Relaxed structures: P63/mmc Mg(0001) on P63/mmc Er(0001)

9 cells of Mg(0001) on 7 of Er(0001), with [1-210] along [5-4-10]; the film is strained by +0.2% and +0.2% in the plane and +0.1% along its normal. The learned potential PET-MAD placed the film on the substrate, for up to three pairs of terminations. DFT then relaxed up to 6 Å on each side of the interface, with the rest of the substrate held and the rest of the film rigid, and the same atoms of each slab alone.

The interface (Er35Mg45), relaxed in r2SCAN+rVV10:
80
Lattice="-1.7842 9.2712 0 -7.1369 -6.1808 0 0 0 38.4" pbc="T T F"
Er -7.136 -2.074 6.85
Er -3.568 -2.074 6.85
Er -5.352 1.017 6.85
Er -1.784 1.017 6.85
Er -7.136 4.107 6.85
Er -3.568 4.107 6.85
Er -1.784 7.198 6.85
Er -7.136 -4.123 9.623
Er -5.352 -1.033 9.623
Er -1.784 -1.033 9.623
Er -7.136 2.058 9.623
Er -3.568 2.058 9.623
Er -5.352 5.148 9.623
Er -1.784 5.148 9.623
Er -7.137 -2.06 12.512
Er -3.568 -2.06 12.512
Er -5.353 1.03 12.512
Er -1.784 1.03 12.512
Er -7.137 4.121 12.512
Er -3.568 4.121 12.512
Er -1.784 7.211 12.512
Er -7.139 -4.095 15.301
Er -5.387 -1.024 15.273
Er -1.803 -1.009 15.264
Er -7.159 2.062 15.267
Er -3.573 2.057 15.295
Er -5.365 5.141 15.263
Er -1.824 5.16 15.312
Er -3.576 -2.05 17.975
Er -5.356 1.009 18.017
Er -7.102 4.118 18.018
Er -1.824 7.227 18.035
Er -7.15 -1.97 18.08
Er -1.703 0.983 18.057
Er -3.655 4.066 18.064
Mg -1.841 -1.544 20.803
Mg -4.77 -0.654 20.811
Mg -5.395 2.654 20.824
Mg -5.913 5.589 20.806
Mg -7.555 0.407 20.855
Mg -8.456 3.435 20.856
Mg -2.591 1.616 20.99
Mg -2.799 4.736 20.992
Mg -7.126 -2.851 21.061
Mg -3.57 -1.96 23.441
Mg -5.9 -4.065 23.514
Mg -6.557 -0.953 23.496
Mg -1.23 0.151 23.474
Mg -4.24 1.125 23.488
Mg -7.141 2.178 23.476
Mg -4.718 4.237 23.468
Mg -2.358 6.37 23.495
Mg -1.795 3.209 23.563
Mg -7.135 -2.633 26.06
Mg -4.756 -0.572 26.06
Mg -7.73 0.458 26.06
Mg -2.377 1.488 26.06
Mg -5.351 2.518 26.06
Mg -8.324 3.548 26.06
Mg -2.972 4.578 26.06
Mg -5.945 5.609 26.06
Mg -3.566 7.669 26.06
Mg -5.944 -4.005 28.655
Mg -3.565 -1.944 28.655
Mg -6.538 -0.914 28.655
Mg -1.186 0.116 28.655
Mg -4.16 1.146 28.655
Mg -7.133 2.176 28.655
Mg -1.781 3.206 28.655
Mg -4.754 4.236 28.655
Mg -2.375 6.297 28.655
Mg -7.133 -2.631 31.27
Mg -4.755 -0.571 31.27
Mg -7.728 0.459 31.27
Mg -2.375 1.489 31.27
Mg -5.349 2.52 31.27
Mg -8.323 3.55 31.27
Mg -2.97 4.58 31.27
Mg -5.944 5.61 31.27
Mg -3.565 7.67 31.27

The strained slab of P63/mmc Mg(0001) alone (Mg45), relaxed in r2SCAN+rVV10:
45
Lattice="-1.7842 9.2712 0 -7.1369 -6.1808 0 0 0 24" pbc="T T F"
Mg -7.144 -2.619 6.796
Mg -4.764 -0.557 6.791
Mg -7.737 0.473 6.797
Mg -2.385 1.501 6.794
Mg -5.359 2.533 6.794
Mg -8.332 3.562 6.794
Mg -2.979 4.592 6.796
Mg -5.953 5.622 6.795
Mg -3.575 7.684 6.791
Mg -5.952 -3.996 9.41
Mg -3.573 -1.934 9.408
Mg -6.545 -0.905 9.409
Mg -1.193 0.124 9.408
Mg -4.169 1.154 9.408
Mg -7.141 2.185 9.41
Mg -1.79 3.215 9.411
Mg -4.764 4.245 9.409
Mg -2.384 6.305 9.406
Mg -7.142 -2.621 11.998
Mg -4.763 -0.56 11.998
Mg -7.737 0.47 11.998
Mg -2.384 1.5 11.998
Mg -5.358 2.53 11.998
Mg -8.332 3.56 11.998
Mg -2.979 4.59 11.998
Mg -5.953 5.62 11.998
Mg -3.574 7.681 11.998
Mg -5.951 -3.993 14.593
Mg -3.572 -1.933 14.593
Mg -6.546 -0.902 14.593
Mg -1.193 0.128 14.593
Mg -4.167 1.158 14.593
Mg -7.141 2.188 14.593
Mg -1.788 3.218 14.593
Mg -4.762 4.248 14.593
Mg -2.383 6.309 14.593
Mg -7.141 -2.619 17.209
Mg -4.762 -0.559 17.209
Mg -7.736 0.471 17.209
Mg -2.383 1.501 17.209
Mg -5.357 2.532 17.209
Mg -8.33 3.562 17.209
Mg -2.978 4.592 17.209
Mg -5.951 5.622 17.209
Mg -3.572 7.682 17.209
